Relaxed surfaces of ScYSe2 (R-3m)

Miller indices refer to the conventional cell with roughly a = 4.0 Å, c = 19.5 Å. A slab's termination, or an adsorbate's site, needn't be the most stable one. Unless it was free, the lattice is the bulk crystal's, which may come from another functional.

A (10-14) slab (6 Sc, 12 Se and 6 Y atoms), relaxed in r2SCAN:
24
Lattice="3.968 0 0 0 7.9413 0 0 0 29.4504" pbc="T T F"
Se 0 4.052 7.377
Se 0 7.843 7.392
Y 1.984 1.969 7.87
Sc 1.984 5.96 7.924
Sc 0 0.001 10.177
Y 0 3.952 10.312
Se 1.984 6.047 10.54
Se 1.984 1.871 10.657
Se 0 0.082 13.205
Se 0 3.887 13.276
Sc 1.984 2.021 13.447
Y 1.984 5.93 13.371
Sc 0 3.927 16.003
Y 0 0.018 16.079
Se 1.984 2.061 16.174
Se 1.984 5.866 16.246
Se 0 4.078 18.793
Se 0 7.843 18.911
Y 1.984 1.996 19.139
Sc 1.984 5.947 19.273
Sc 0 7.929 21.527
Y 0 3.98 21.581
Se 1.984 1.896 22.073
Se 1.984 6.046 22.059
